Relaxed structures: Fm-3m KI(100) on R-3m Bi2Se3(0001)

3 cells of KI(100) on 5 of Bi2Se3(0001), with [001] along [10-10]; the film is strained by +2.4% and −1.4% in the plane and +0.2% along its normal. The learned potential PET-MAD placed the film on the substrate, for up to three pairs of terminations. DFT then relaxed up to 6 Å on each side of the interface, with the rest of the substrate held and the rest of the film rigid, and the same atoms of each slab alone.

The interface (30 Bi, 18 I, 18 K and 45 Se atoms), relaxed in r2SCAN+rVV10:
111
Lattice="0 7.1838 0 -10.3689 -3.5919 0 0 0 60.48" pbc="T T F"
Se -10.361 -3.585 6.653
Se -8.287 0.007 6.653
Se -4.139 0.007 6.653
Se -6.213 3.599 6.653
Se -2.066 3.599 6.653
Bi -8.289 -2.388 8.192
Bi -10.363 1.204 8.192
Bi -6.215 1.204 8.192
Bi -2.067 1.204 8.192
Bi -4.141 4.795 8.192
Se -10.364 -1.194 10.129
Se -6.216 -1.194 10.129
Se -8.29 2.398 10.129
Se -4.143 2.398 10.129
Se -2.069 5.99 10.129
Bi -8.295 0 12.048
Bi -4.148 0 12.048
Bi 0 0 12.048
Bi -6.221 3.592 12.048
Bi -2.074 3.592 12.048
Se -8.295 -2.395 13.606
Se -6.221 1.197 13.606
Se -2.074 1.197 13.606
Se -4.148 4.789 13.606
Se 0 4.789 13.606
Se -6.221 -1.197 16.353
Se -8.295 2.395 16.353
Se -4.148 2.395 16.353
Se 0 2.395 16.353
Se -2.074 5.986 16.353
Bi -8.295 0 17.912
Bi -4.148 0 17.912
Bi 0 0 17.912
Bi -6.221 3.592 17.912
Bi -2.074 3.592 17.912
Se -8.295 -2.395 19.847
Se -6.221 1.197 19.847
Se -2.074 1.197 19.847
Se -4.148 4.789 19.847
Se 0 4.789 19.847
Bi -6.221 -1.197 21.783
Bi -8.295 2.395 21.783
Bi -4.148 2.395 21.783
Bi 0 2.395 21.783
Bi -2.074 5.986 21.783
Se -8.295 0 23.341
Se -4.148 0 23.341
Se 0 0 23.341
Se -6.221 3.592 23.341
Se -2.074 3.592 23.341
Se -8.295 -2.395 26.088
Se -6.221 1.197 26.088
Se -2.074 1.197 26.088
Se -4.148 4.789 26.088
Se 0 4.789 26.088
Bi -6.221 -1.197 27.647
Bi -8.295 2.395 27.647
Bi -4.148 2.395 27.647
Bi 0 2.395 27.647
Bi -2.074 5.986 27.647
Se -8.301 -0.01 29.585
Se -4.143 -0.01 29.586
Se -0.004 0.016 29.563
Se -6.221 3.574 29.602
Se -2.07 3.607 29.563
Bi -8.299 -2.407 31.521
Bi -10.363 1.198 31.488
Bi -6.223 1.191 31.539
Bi -2.081 1.198 31.488
Bi -4.144 4.777 31.522
Se -6.221 -1.246 33.068
Se -8.288 2.376 33.079
Se -4.156 2.375 33.079
Se -0.005 2.432 33.054
Se -2.068 6.023 33.055
I -9.701 -3.061 36.315
K -9.693 0.548 36.277
I -6.241 0.639 36.338
K -2.788 0.551 36.278
I -2.78 4.127 36.317
K -6.24 4.19 36.284
K -9.699 -3.044 39.796
I -9.699 0.548 39.781
K -6.243 0.571 39.805
I -2.786 0.55 39.781
K -2.786 4.143 39.797
I -6.243 4.165 39.783
I -9.701 -3.039 43.29
K -9.701 0.553 43.29
I -6.244 0.553 43.29
K -2.788 0.553 43.29
K -6.244 4.145 43.29
I -2.788 4.145 43.29
K -9.701 -3.039 46.803
I -9.701 0.553 46.803
K -6.244 0.553 46.803
I -2.788 0.553 46.803
I -6.244 4.145 46.803
K -2.788 4.145 46.803
I -9.694 -3.033 50.291
K -9.694 0.56 50.316
I -6.238 0.559 50.291
K -2.781 0.56 50.316
K -6.237 4.152 50.316
I -2.782 4.151 50.291
K -9.698 -3.033 53.761
I -9.699 0.561 53.825
K -6.241 0.559 53.761
I -2.786 0.561 53.825
I -6.242 4.153 53.825
K -2.785 4.151 53.761

The strained slab of Fm-3m KI(100) alone (18 I and 18 K atoms), relaxed in r2SCAN+rVV10:
36
Lattice="0 7.1838 0 -10.3689 -3.5919 0 0 0 30.72" pbc="T T F"
I -9.702 -3.036 6.582
K -9.701 0.552 6.647
I -6.246 0.556 6.582
K -2.789 0.552 6.647
K -6.245 4.144 6.647
I -2.789 4.147 6.582
K -9.702 -3.044 10.091
K -6.246 0.548 10.091
I -9.703 0.55 10.116
I -2.79 0.55 10.116
I -6.246 4.142 10.116
K -2.789 4.14 10.091
I -9.704 -3.046 13.603
K -9.704 0.546 13.603
I -6.247 0.546 13.603
K -2.791 0.546 13.603
K -6.247 4.138 13.603
I -2.791 4.138 13.603
K -9.704 -3.046 17.116
I -9.704 0.546 17.116
K -6.247 0.546 17.116
I -2.791 0.546 17.116
I -6.247 4.138 17.116
K -2.791 4.138 17.116
I -9.697 -3.04 20.604
K -9.697 0.553 20.629
I -6.241 0.552 20.604
K -2.784 0.553 20.629
K -6.24 4.144 20.629
I -2.785 4.144 20.604
K -9.701 -3.041 24.074
I -9.702 0.554 24.138
K -6.245 0.551 24.074
I -2.789 0.554 24.138
I -6.246 4.146 24.138
K -2.788 4.143 24.074
